Relaxed structures: R-3m Y2C(0001) on P63/mmc InSe(0001)

4 cells of Y2C(0001) on 3 of InSe(0001), with [11-20] along [1-100]; the film is strained by −3.4% and −3.4% in the plane and +1.9% along its normal. The learned potential PET-MAD placed the film on the substrate, for up to three pairs of terminations. DFT then relaxed up to 6 Å on each side of the interface, with the rest of the substrate held and the rest of the film rigid, and the same atoms of each slab alone.

The interface (8 C, 18 In, 18 Se and 16 Y atoms), relaxed in r2SCAN+rVV10:
60
Lattice="0 6.9726 0 -6.0385 -3.4863 0 0 0 48" pbc="T T F"
Se -6.032 -1.156 7.245
Se -2.006 -1.156 7.245
Se -4.019 2.33 7.245
In -4.02 -2.317 8.514
In -6.033 1.17 8.514
In -2.007 1.17 8.514
In -4.026 -2.324 11.312
In -2.013 1.162 11.312
In 0 4.648 11.312
Se -2.013 -1.162 12.579
Se -4.026 2.324 12.579
Se 0 2.324 12.579
Se -4.026 -2.324 15.708
Se -2.013 1.162 15.708
Se 0 4.648 15.708
In -2.013 -1.162 16.976
In -4.026 2.324 16.976
In 0 2.324 16.976
In -2.013 -1.162 19.767
In -4.026 2.324 19.767
In 0 2.324 19.767
Se -4.026 -2.324 21.035
Se -2.013 1.162 21.035
Se 0 4.648 21.035
Se -2.013 -1.162 24.164
Se -4.026 2.324 24.164
Se 0 2.324 24.164
In -4.041 -2.279 25.343
In -0.003 4.668 25.274
In -2.002 1.105 25.728
In -3.449 3.868 27.86
In -0.2 5.254 28.004
In -2.221 1.504 28.884
Se -5.461 3.792 29.592
Se -2.312 5.478 29.641
Se -5.2 0.134 29.7
Y -0.308 1.953 31.734
Y -3.324 3.674 31.696
Y -0.285 5.411 31.703
Y -3.303 0.209 31.765
C -4.32 -1.554 33.085
C -1.287 0.202 33.14
C -4.311 1.942 33.123
C -1.316 3.69 33.106
Y -5.335 0.201 34.458
Y -2.311 1.951 34.466
Y -5.326 3.687 34.455
Y -2.309 5.424 34.454
Y -4.343 -1.517 37.907
Y -1.324 0.226 37.907
Y -4.343 1.969 37.907
Y -1.324 3.713 37.907
C -5.353 0.227 39.304
C -2.333 1.97 39.304
C -5.353 3.713 39.304
C -2.333 5.456 39.304
Y -3.338 0.227 40.652
Y -0.319 1.97 40.652
Y -3.338 3.713 40.652
Y -0.319 5.456 40.652

The strained slab of R-3m Y2C(0001) alone (8 C and 16 Y atoms), relaxed in r2SCAN+rVV10:
24
Lattice="0 6.9726 0 -6.0385 -3.4863 0 0 0 22.4" pbc="T T F"
Y -3.346 0.359 6.843
Y -0.327 2.102 6.843
Y -3.346 3.845 6.843
Y -0.327 5.588 6.843
C -4.35 -1.38 8.136
C -1.331 0.363 8.136
C -4.35 2.106 8.136
C -1.331 3.85 8.136
Y -5.357 0.362 9.57
Y -2.338 2.105 9.57
Y -5.357 3.849 9.57
Y -2.338 5.592 9.57
Y -4.375 -1.444 12.954
Y -1.356 0.299 12.954
Y -4.375 2.042 12.954
Y -1.356 3.786 12.954
C -5.385 0.3 14.352
C -2.365 2.043 14.352
C -5.385 3.786 14.352
C -2.365 5.53 14.352
Y -3.37 0.3 15.7
Y -0.351 2.043 15.7
Y -3.37 3.786 15.7
Y -0.351 5.529 15.7
